Relaxed structures from a DFT study of these cases:
- tricarbonyl(1,3-cyclohexadiene)ruthenium adsorbed on Cu2O(100) with 5.6 bridging OH per nm² (a model of copper's native oxide)
- the reaction Ru(chd)(CO)3 → Ru(chd)(CO)2* + CO (Ru(chd)(CO)3 = tricarbonyl(1,3-cyclohexadiene)ruthenium) on Cu2O(100) with 5.6 bridging OH per nm² (a model of copper's native oxide)
- the reaction O-H* + Ru(chd)(CO)3 → O-Ru(CO)3(chd·H)* (Ru(chd)(CO)3 = tricarbonyl(1,3-cyclohexadiene)ruthenium) on Cu2O(100) with 5.6 bridging OH per nm² (a model of copper's native oxide)
- the reaction Ru(chd)(CO)3 → C9H7O3Ru* + H* (by C-H scission; Ru(chd)(CO)3 = tricarbonyl(1,3-cyclohexadiene)ruthenium) on Cu2O(100) with 5.6 bridging OH per nm² (a model of copper's native oxide)

They can include metastable forms and reference structures, such as a clean host or a free molecule. Learned potentials proposed many of the starting structures, and made any amorphous part.

A slab (C9Cu64H24O43Ru), relaxed in r2SCAN+rVV10 with the first 56 atoms held:
141
Lattice="11.9648 0 0 0 11.9648 0 0 0 30" pbc="T T F"
H 2.984 0.804 6.008
H 8.967 0.816 6.012
H 5.975 3.802 6.002
H 11.955 3.81 6.005
H 2.991 6.791 6.003
H 8.97 6.787 6
H -0.001 9.783 6.015
H 5.982 9.79 6.003
O 5.976 2.989 6.521
O 11.957 2.994 6.521
O 2.989 5.976 6.522
O 8.971 5.975 6.521
O 5.98 8.975 6.521
O 11.962 8.967 6.53
O 2.984 11.954 6.526
O 8.966 11.963 6.525
Cu 1.565 0.014 7.71
Cu 4.402 0.014 7.711
Cu 7.549 0.019 7.712
Cu 10.384 0.017 7.71
Cu 1.411 3.013 7.706
Cu 4.558 3.011 7.706
Cu 7.394 3.013 7.707
Cu 10.54 3.014 7.707
Cu 1.57 6.001 7.706
Cu 4.406 5.999 7.708
Cu 7.552 5.999 7.706
Cu 10.388 6.001 7.708
Cu 1.416 8.988 7.714
Cu 4.563 8.997 7.706
Cu 7.397 8.995 7.708
Cu 10.542 8.988 7.713
O 5.975 0.001 8.656
O 2.984 2.988 8.651
O 8.967 2.99 8.653
O 5.98 5.982 8.652
O 11.962 5.983 8.652
O 2.992 8.972 8.655
O 8.968 8.971 8.656
O 11.957 11.963 8.655
Cu 2.983 1.487 9.714
Cu 5.978 1.505 9.71
Cu 8.969 1.488 9.714
Cu 11.958 1.503 9.708
Cu 2.985 4.491 9.708
Cu 5.98 4.481 9.716
Cu 8.97 4.493 9.71
Cu 11.96 4.482 9.714
Cu 2.989 7.469 9.715
Cu 5.978 7.486 9.708
Cu 8.969 7.469 9.718
Cu 11.961 7.485 9.71
Cu 2.986 10.476 9.71
Cu 5.977 10.464 9.718
Cu 8.969 10.476 9.71
Cu 11.958 10.46 9.715
O 0.044 2.991 10.775
O 5.894 2.991 10.783
O 2.992 5.974 10.784
O 8.937 5.976 10.79
O 5.982 8.969 10.791
O 11.944 8.972 10.8
O 2.937 11.963 10.801
O 9.086 11.962 10.793
Cu 7.424 2.954 11.791
Cu 10.483 2.958 11.786
Cu 1.49 6.045 11.837
Cu 10.443 6.051 11.843
Cu 4.481 11.946 11.81
Cu 7.559 11.94 11.82
Cu 1.487 2.946 11.908
Cu 4.43 2.977 11.897
Cu 4.454 5.975 11.896
Cu 7.435 5.971 11.858
Cu 1.473 8.997 11.868
Cu 4.481 8.967 11.856
Cu 7.478 8.979 11.862
Cu 10.451 8.989 11.872
Cu 10.548 11.893 11.931
Cu 1.504 11.906 11.966
O 8.958 2.92 12.795
O 6.022 11.925 12.827
O 11.955 6.142 12.888
O 2.977 9.002 12.918
O 8.962 9.007 12.948
O 2.958 2.945 13.002
O 5.951 5.961 12.952
O 0.039 11.881 13.082
Cu 11.776 1.668 13.714
Cu 8.914 4.487 13.739
Cu 8.982 1.406 13.831
Cu 6.057 1.522 13.799
Cu 11.86 4.563 13.81
Cu 2.873 7.4 13.82
Cu 8.921 7.387 13.822
Cu 6.063 10.379 13.829
Cu 3.228 1.38 13.919
Cu 6.023 4.369 13.862
Cu 2.866 4.547 13.891
Cu 6.055 7.543 13.876
Cu 3.24 10.563 13.854
Cu 8.957 10.587 13.895
Cu 11.892 7.634 13.979
Cu 11.87 10.383 14.175
O 11.639 3.112 14.91
O 8.853 5.894 14.921
O 6.035 2.92 15.009
O 2.801 5.997 15.029
O 6.168 8.978 15.032
O 8.91 0.051 15.083
O 3.432 11.928 15.094
O 11.606 8.913 15.219
H 4.342 11.943 15.422
H 6.848 2.923 15.529
H 0.399 3.016 15.539
H 9.646 5.864 15.47
H 1.937 6.018 15.461
H 9.705 0.055 15.63
H 5.404 8.962 15.621
O 0.677 0.586 15.888
C 0.592 11.393 15.935
H 9.612 9.449 15.988
H 11.024 7.131 16.297
O 3.466 8.736 16.561
C 2.357 9.038 16.568
H 8.597 7.372 16.723
Ru 0.612 9.719 16.964
C 9.405 9.342 17.061
H 8.45 9.844 17.242
C 10.675 7.174 17.342
C 9.304 7.858 17.397
H 10.608 6.141 17.703
C 10.473 10.002 17.902
C 11.663 7.913 18.204
C 1.457 10.643 18.329
H 10.276 11.006 18.266
H 8.913 7.753 18.416
C 11.301 9.178 18.702
H 0.428 7.335 18.761
O 2.008 11.244 19.138
H 11.735 9.55 19.623

A slab (C8Cu64H24O42Ru), relaxed in r2SCAN+rVV10 with the first 56 atoms held:
139
Lattice="11.9648 0 0 0 11.9648 0 0 0 30" pbc="T T F"
H 2.984 0.804 6.008
H 8.967 0.816 6.012
H 5.975 3.802 6.002
H 11.955 3.81 6.005
H 2.991 6.791 6.003
H 8.97 6.787 6
H -0.001 9.783 6.015
H 5.982 9.79 6.003
O 5.976 2.989 6.521
O 11.957 2.994 6.521
O 2.989 5.976 6.522
O 8.971 5.975 6.521
O 5.98 8.975 6.521
O 11.962 8.967 6.53
O 2.984 11.954 6.526
O 8.966 11.963 6.525
Cu 1.565 0.014 7.71
Cu 4.402 0.014 7.711
Cu 7.549 0.019 7.712
Cu 10.384 0.017 7.71
Cu 1.411 3.013 7.706
Cu 4.558 3.011 7.706
Cu 7.394 3.013 7.707
Cu 10.54 3.014 7.707
Cu 1.57 6.001 7.706
Cu 4.406 5.999 7.708
Cu 7.552 5.999 7.706
Cu 10.388 6.001 7.708
Cu 1.416 8.988 7.714
Cu 4.563 8.997 7.706
Cu 7.397 8.995 7.708
Cu 10.542 8.988 7.713
O 5.975 0.001 8.656
O 2.984 2.988 8.651
O 8.967 2.99 8.653
O 5.98 5.982 8.652
O 11.962 5.983 8.652
O 2.992 8.972 8.655
O 8.968 8.971 8.656
O 11.957 11.963 8.655
Cu 2.983 1.487 9.714
Cu 5.978 1.505 9.71
Cu 8.969 1.488 9.714
Cu 11.958 1.503 9.708
Cu 2.985 4.491 9.708
Cu 5.98 4.481 9.716
Cu 8.97 4.493 9.71
Cu 11.96 4.482 9.714
Cu 2.989 7.469 9.715
Cu 5.978 7.486 9.708
Cu 8.969 7.469 9.718
Cu 11.961 7.485 9.71
Cu 2.986 10.476 9.71
Cu 5.977 10.464 9.718
Cu 8.969 10.476 9.71
Cu 11.958 10.46 9.715
O 0.04 2.989 10.78
O 6.009 2.988 10.795
O 2.973 5.977 10.788
O 8.974 5.978 10.79
O 5.978 8.97 10.795
O 11.946 8.973 10.789
O 2.945 11.962 10.795
O 8.924 11.962 10.788
Cu 4.46 8.966 11.838
Cu 7.403 11.946 11.823
Cu 10.391 0.006 11.893
Cu 1.531 2.988 11.858
Cu 4.511 2.982 11.86
Cu 7.511 3.025 11.861
Cu 10.527 3.027 11.862
Cu 1.485 6.013 11.87
Cu 4.47 5.952 11.855
Cu 7.482 5.959 11.861
Cu 10.455 6.001 11.875
Cu 7.464 8.922 11.882
Cu 10.465 8.943 11.873
Cu 1.467 8.984 11.867
Cu 4.43 11.949 11.88
Cu 1.44 11.958 11.863
O 11.9 0.015 12.93
O 3.023 2.985 12.935
O 9.03 3.061 12.913
O 5.978 5.921 12.909
O 11.951 6.053 12.936
O 8.974 8.891 12.942
O 2.97 8.984 12.919
O 5.937 11.928 12.946
Cu 8.833 1.462 13.781
Cu 0.087 1.608 13.837
Cu 5.813 7.486 13.848
Cu 8.803 10.485 13.817
Cu 2.943 1.413 13.889
Cu 5.806 1.565 13.857
Cu 5.926 4.373 13.892
Cu 0.101 4.479 13.864
Cu 2.979 4.571 13.868
Cu 8.905 4.585 13.924
Cu 2.949 7.408 13.867
Cu 8.87 7.358 13.939
Cu 11.941 7.607 13.91
Cu 5.754 10.332 13.862
Cu 11.899 10.422 13.9
Cu 2.913 10.545 13.89
H 7.383 0.032 14.704
O 8.347 0.006 14.861
O 0.153 3.041 15.009
O 5.546 8.895 15.002
O 5.771 2.96 15.07
O 2.89 5.988 15.053
O 8.707 5.96 15.131
O 11.85 9.018 15.099
O 2.782 11.963 15.061
H 0.991 3.032 15.49
H 3.674 6.004 15.615
H 0.678 9.038 15.65
H 6.535 2.896 15.657
H 6.209 8.871 15.704
H 3.492 11.957 15.718
H 10.853 0.661 15.835
H 9.423 5.983 15.778
H 9.595 2.577 15.978
C 10.701 0.943 16.887
C 9.774 2.164 16.98
Ru 7.974 11.66 17.104
C 6.106 11.85 17.087
C 7.837 9.791 17.167
O 4.953 11.956 17.165
H 11.703 1.186 17.261
O 7.741 8.641 17.276
H 10.261 2.975 17.536
H 10.717 10.798 17.525
C 8.456 1.812 17.631
H 7.685 2.578 17.578
C 10.148 11.717 17.624
C 8.419 0.975 18.782
C 9.339 11.852 18.781
H 7.695 1.091 19.579
H 9.315 11.109 19.568

A slab (C8Cu64H24O42Ru), relaxed in r2SCAN+rVV10 with the first 56 atoms held:
139
Lattice="11.9648 0 0 0 11.9648 0 0 0 30" pbc="T T F"
H 2.984 0.804 6.008
H 8.967 0.816 6.012
H 5.975 3.802 6.002
H 11.955 3.81 6.005
H 2.991 6.791 6.003
H 8.97 6.787 6
H -0.001 9.783 6.015
H 5.982 9.79 6.003
O 5.976 2.989 6.521
O 11.957 2.994 6.521
O 2.989 5.976 6.522
O 8.971 5.975 6.521
O 5.98 8.975 6.521
O 11.962 8.967 6.53
O 2.984 11.954 6.526
O 8.966 11.963 6.525
Cu 1.565 0.014 7.71
Cu 4.402 0.014 7.711
Cu 7.549 0.019 7.712
Cu 10.384 0.017 7.71
Cu 1.411 3.013 7.706
Cu 4.558 3.011 7.706
Cu 7.394 3.013 7.707
Cu 10.54 3.014 7.707
Cu 1.57 6.001 7.706
Cu 4.406 5.999 7.708
Cu 7.552 5.999 7.706
Cu 10.388 6.001 7.708
Cu 1.416 8.988 7.714
Cu 4.563 8.997 7.706
Cu 7.397 8.995 7.708
Cu 10.542 8.988 7.713
O 5.975 0.001 8.656
O 2.984 2.988 8.651
O 8.967 2.99 8.653
O 5.98 5.982 8.652
O 11.962 5.983 8.652
O 2.992 8.972 8.655
O 8.968 8.971 8.656
O 11.957 11.963 8.655
Cu 2.983 1.487 9.714
Cu 5.978 1.505 9.71
Cu 8.969 1.488 9.714
Cu 11.958 1.503 9.708
Cu 2.985 4.491 9.708
Cu 5.98 4.481 9.716
Cu 8.97 4.493 9.71
Cu 11.96 4.482 9.714
Cu 2.989 7.469 9.715
Cu 5.978 7.486 9.708
Cu 8.969 7.469 9.718
Cu 11.961 7.485 9.71
Cu 2.986 10.476 9.71
Cu 5.977 10.464 9.718
Cu 8.969 10.476 9.71
Cu 11.958 10.46 9.715
O 5.964 2.99 10.789
O 11.934 2.989 10.789
O 2.969 5.977 10.789
O 8.982 5.978 10.79
O 0.005 8.97 10.793
O 5.989 8.974 10.787
O 3.024 11.962 10.797
O 8.962 11.962 10.789
Cu 4.473 5.992 11.846
Cu 1.513 11.962 11.846
Cu 10.465 11.952 11.843
Cu 4.514 0.01 11.887
Cu 7.506 0.01 11.909
Cu 1.466 2.985 11.856
Cu 4.468 2.989 11.856
Cu 7.443 3.007 11.876
Cu 10.446 3.007 11.87
Cu 1.486 5.953 11.876
Cu 7.488 5.99 11.857
Cu 10.458 5.962 11.884
Cu 10.481 8.934 11.87
Cu 1.51 8.96 11.851
Cu 4.502 8.977 11.864
Cu 7.472 8.951 11.868
O 2.967 2.993 12.915
O 8.943 3.022 12.933
O 11.956 5.933 12.947
O 5.98 6.023 12.899
O 8.974 8.911 12.922
O 3.005 8.96 12.927
O 0.002 11.952 12.901
O 6.01 0.034 12.969
Cu 9.049 1.435 13.837
Cu 0.11 10.371 13.834
Cu 9.051 10.507 13.816
Cu 2.928 1.42 13.861
Cu 0.017 1.553 13.866
Cu 5.927 1.611 13.911
Cu 11.962 4.367 13.903
Cu 5.882 4.462 13.854
Cu 2.986 4.565 13.867
Cu 8.914 4.568 13.917
Cu 3.027 7.387 13.881
Cu 8.937 7.371 13.916
Cu 0.102 7.51 13.87
Cu 5.946 7.571 13.882
Cu 6.011 10.413 13.895
Cu 2.956 10.54 13.864
O 5.705 3.06 15.032
O 0.185 8.95 15.018
O 9.253 11.944 14.997
O 2.818 11.962 15.026
O 11.921 2.944 15.082
O 2.978 5.973 15.072
O 8.815 5.973 15.105
O 5.981 8.983 15.069
H 10.178 11.955 15.288
H 1.038 8.957 15.47
H 3.569 0.012 15.638
H 0.756 2.94 15.621
H 3.794 5.93 15.586
H 5.162 9.029 15.578
H 6.391 3.12 15.709
H 9.556 5.952 15.722
H 9.843 9.39 15.993
H 11.409 10.946 16.641
C 6.284 0.038 16.682
O 5.13 11.849 16.743
Ru 8.127 0.169 16.97
H 7.591 9.269 17.047
C 8.052 2.039 17.079
C 9.774 9.574 17.072
O 7.951 3.187 17.214
C 8.356 9.94 17.426
H 10.035 8.614 17.536
C 10.772 10.665 17.49
C 10.067 11.887 18.04
H 10.69 0.799 18.187
H 11.47 10.281 18.244
C 8.048 10.691 18.588
C 8.954 11.742 18.917
H 7.12 10.574 19.134
H 8.746 0.458 19.732

A slab (C9Cu64H24O43Ru), relaxed in r2SCAN+rVV10 with the first 56 atoms held:
141
Lattice="11.9648 0 0 0 11.9648 0 0 0 30" pbc="T T F"
H 2.984 0.804 6.008
H 8.967 0.816 6.012
H 5.975 3.802 6.002
H 11.955 3.81 6.005
H 2.991 6.791 6.003
H 8.97 6.787 6
H -0.001 9.783 6.015
H 5.982 9.79 6.003
O 5.976 2.989 6.521
O 11.957 2.994 6.521
O 2.989 5.976 6.522
O 8.971 5.975 6.521
O 5.98 8.975 6.521
O 11.962 8.967 6.53
O 2.984 11.954 6.526
O 8.966 11.963 6.525
Cu 1.565 0.014 7.71
Cu 4.402 0.014 7.711
Cu 7.549 0.019 7.712
Cu 10.384 0.017 7.71
Cu 1.411 3.013 7.706
Cu 4.558 3.011 7.706
Cu 7.394 3.013 7.707
Cu 10.54 3.014 7.707
Cu 1.57 6.001 7.706
Cu 4.406 5.999 7.708
Cu 7.552 5.999 7.706
Cu 10.388 6.001 7.708
Cu 1.416 8.988 7.714
Cu 4.563 8.997 7.706
Cu 7.397 8.995 7.708
Cu 10.542 8.988 7.713
O 5.975 0.001 8.656
O 2.984 2.988 8.651
O 8.967 2.99 8.653
O 5.98 5.982 8.652
O 11.962 5.983 8.652
O 2.992 8.972 8.655
O 8.968 8.971 8.656
O 11.957 11.963 8.655
Cu 2.983 1.487 9.714
Cu 5.978 1.505 9.71
Cu 8.969 1.488 9.714
Cu 11.958 1.503 9.708
Cu 2.985 4.491 9.708
Cu 5.98 4.481 9.716
Cu 8.97 4.493 9.71
Cu 11.96 4.482 9.714
Cu 2.989 7.469 9.715
Cu 5.978 7.486 9.708
Cu 8.969 7.469 9.718
Cu 11.961 7.485 9.71
Cu 2.986 10.476 9.71
Cu 5.977 10.464 9.718
Cu 8.969 10.476 9.71
Cu 11.958 10.46 9.715
O 2.962 0.003 10.793
O 9.013 -0.001 10.797
O 0.068 2.99 10.79
O 5.928 2.988 10.802
O 2.913 5.976 10.78
O 8.984 5.975 10.79
O 0.034 8.969 10.789
O 5.941 8.97 10.78
Cu 7.463 2.955 11.829
Cu 10.505 2.968 11.82
Cu 4.43 5.919 11.819
Cu 7.453 5.942 11.809
Cu 1.553 9.03 11.839
Cu 7.451 8.988 11.821
Cu 10.43 9.015 11.759
Cu 4.45 0.033 11.868
Cu 7.503 0.008 11.853
Cu 1.538 3.039 11.912
Cu 4.459 3.019 11.926
Cu 10.468 6.047 11.887
Cu 1.4 6.056 11.859
Cu 4.469 9.011 11.874
Cu 1.485 11.935 11.892
Cu 10.526 11.912 11.868
O 5.975 0.026 12.89
O 8.989 2.946 12.869
O 5.94 5.897 12.861
O 8.953 8.981 12.868
O 2.997 3.139 13.045
O 11.919 6.18 12.978
O 3.011 9.025 12.977
O 0.026 11.862 12.998
Cu 3.136 7.219 13.541
Cu 2.849 4.905 13.742
Cu 9.142 1.386 13.843
Cu 11.945 1.57 13.781
Cu 6.113 4.354 13.848
Cu 8.919 4.539 13.795
Cu 11.855 4.552 13.779
Cu 8.771 7.397 13.78
Cu 5.983 7.501 13.769
Cu 11.942 10.154 13.771
Cu 6.008 10.413 13.821
Cu 9.102 10.535 13.844
Cu 2.824 1.513 13.889
Cu 6.112 1.564 13.871
H 11.373 7.898 13.875
Cu 2.89 10.614 13.882
O 11.806 8.462 14.541
O 11.9 3.066 14.887
O 8.688 5.968 14.95
O 6.003 8.947 14.944
Cu 1.222 7.216 14.96
O 9.269 11.941 15.03
O 2.68 0.071 15.072
O 6.215 2.964 15.071
H 11.106 3.023 15.435
C 2.859 6.139 15.366
H 6.828 8.931 15.446
H 10.167 11.892 15.404
H 7.091 2.962 15.477
H 9.421 6.045 15.576
H 3.41 0.096 15.703
H 1.643 4.345 15.795
H 0.967 11.77 15.786
H 4.048 7.946 15.879
H 4.081 3.469 16.038
O 0.058 11.495 16.022
C 2.497 4.922 16.151
C 3.797 6.928 16.165
C 3.572 4.076 16.797
H 0.169 10.878 16.753
O 10.941 6.326 16.87
C 0.113 6.519 16.959
H 5.597 4.782 17.14
C 4.271 6.409 17.385
Ru 1.962 6.677 17.374
H 3.09 3.374 17.482
C 4.588 4.946 17.542
C 1.78 8.516 17.906
H 4.837 7.094 18.009
O 1.616 9.62 18.179
H 4.633 4.686 18.602
C 1.944 5.824 19.074
O 1.951 5.296 20.09

A slab (C9Cu64H24O43Ru), relaxed in r2SCAN+rVV10 with the first 56 atoms held:
141
Lattice="11.9648 0 0 0 11.9648 0 0 0 30" pbc="T T F"
H 2.984 0.804 6.008
H 8.967 0.816 6.012
H 5.975 3.802 6.002
H 11.955 3.81 6.005
H 2.991 6.791 6.003
H 8.97 6.787 6
H -0.001 9.783 6.015
H 5.982 9.79 6.003
O 5.976 2.989 6.521
O 11.957 2.994 6.521
O 2.989 5.976 6.522
O 8.971 5.975 6.521
O 5.98 8.975 6.521
O 11.962 8.967 6.53
O 2.984 11.954 6.526
O 8.966 11.963 6.525
Cu 1.565 0.014 7.71
Cu 4.402 0.014 7.711
Cu 7.549 0.019 7.712
Cu 10.384 0.017 7.71
Cu 1.411 3.013 7.706
Cu 4.558 3.011 7.706
Cu 7.394 3.013 7.707
Cu 10.54 3.014 7.707
Cu 1.57 6.001 7.706
Cu 4.406 5.999 7.708
Cu 7.552 5.999 7.706
Cu 10.388 6.001 7.708
Cu 1.416 8.988 7.714
Cu 4.563 8.997 7.706
Cu 7.397 8.995 7.708
Cu 10.542 8.988 7.713
O 5.975 0.001 8.656
O 2.984 2.988 8.651
O 8.967 2.99 8.653
O 5.98 5.982 8.652
O 11.962 5.983 8.652
O 2.992 8.972 8.655
O 8.968 8.971 8.656
O 11.957 11.963 8.655
Cu 2.983 1.487 9.714
Cu 5.978 1.505 9.71
Cu 8.969 1.488 9.714
Cu 11.958 1.503 9.708
Cu 2.985 4.491 9.708
Cu 5.98 4.481 9.716
Cu 8.97 4.493 9.71
Cu 11.96 4.482 9.714
Cu 2.989 7.469 9.715
Cu 5.978 7.486 9.708
Cu 8.969 7.469 9.718
Cu 11.961 7.485 9.71
Cu 2.986 10.476 9.71
Cu 5.977 10.464 9.718
Cu 8.969 10.476 9.71
Cu 11.958 10.46 9.715
O 5.956 2.99 10.794
O 11.951 2.989 10.786
O 3.003 5.977 10.786
O 8.989 5.978 10.795
O 5.997 8.971 10.791
O 11.948 8.97 10.79
O 2.988 11.963 10.789
O 8.961 11.962 10.791
Cu 10.449 2.991 11.846
Cu 4.48 0.003 11.862
Cu 7.467 0.002 11.862
Cu 1.468 2.988 11.872
Cu 4.465 2.99 11.875
Cu 7.454 2.999 11.861
Cu 1.522 5.984 11.872
Cu 4.498 5.978 11.857
Cu 7.5 5.976 11.873
Cu 10.484 5.99 11.869
Cu 1.481 8.971 11.852
Cu 4.501 8.975 11.858
Cu 7.486 8.963 11.873
Cu 10.472 8.963 11.883
Cu 1.502 11.947 11.868
Cu 10.451 11.936 11.867
O 5.973 0.007 12.934
O 2.962 2.995 12.939
O 8.958 3.005 12.918
O 0.025 5.997 12.932
O 5.995 5.978 12.928
O 2.988 8.984 12.901
O 11.961 11.91 12.918
O 8.979 8.961 12.951
Cu 11.852 1.515 13.849
Cu 11.884 4.405 13.838
Cu 3.053 4.6 13.838
Cu 3.04 1.402 13.853
Cu 8.9 1.429 13.861
Cu 5.987 1.586 13.878
Cu 5.999 4.407 13.882
Cu 8.991 4.569 13.884
Cu 3.052 7.422 13.859
Cu 8.997 7.391 13.902
Cu 0.025 7.56 13.894
Cu 6.009 7.554 13.871
Cu 0.019 10.365 13.904
Cu 5.999 10.389 13.87
Cu 3.035 10.544 13.865
Cu 8.912 10.537 13.888
O 8.746 0.008 15.03
O 11.663 2.962 14.964
O 3.103 6.011 15.048
O 5.982 2.997 15.081
O 8.968 5.974 15.086
O 5.982 8.97 15.06
O 11.963 8.961 15.1
O 3.062 11.956 15.058
H 3.966 6.013 15.482
H 3.91 11.951 15.522
H 6.817 2.991 15.568
H 9.778 5.972 15.613
H 0.815 8.953 15.615
H 6.801 8.975 15.571
H 9.438 0.043 15.701
H 0.317 2.941 15.708
H 2.672 3.511 15.964
H 1.589 1.366 16.597
H 3.878 2.552 16.778
C 2.932 3.081 16.939
O 11.528 5.574 16.939
C 1.866 2.093 17.357
O 10.133 1.146 17.518
C 11.786 4.623 17.529
H 2.812 5.158 17.549
C 10.895 1.891 17.943
C 3.095 4.195 17.98
H 4.145 4.286 18.284
Ru 0.273 3.091 18.573
C 1.878 1.603 18.707
H 1.656 0.576 18.971
C 2.25 3.926 19.207
C 2.098 2.591 19.696
H 2.243 4.715 19.953
C 11.24 3.593 20.129
H 2.028 2.356 20.751
O 10.655 3.899 21.065
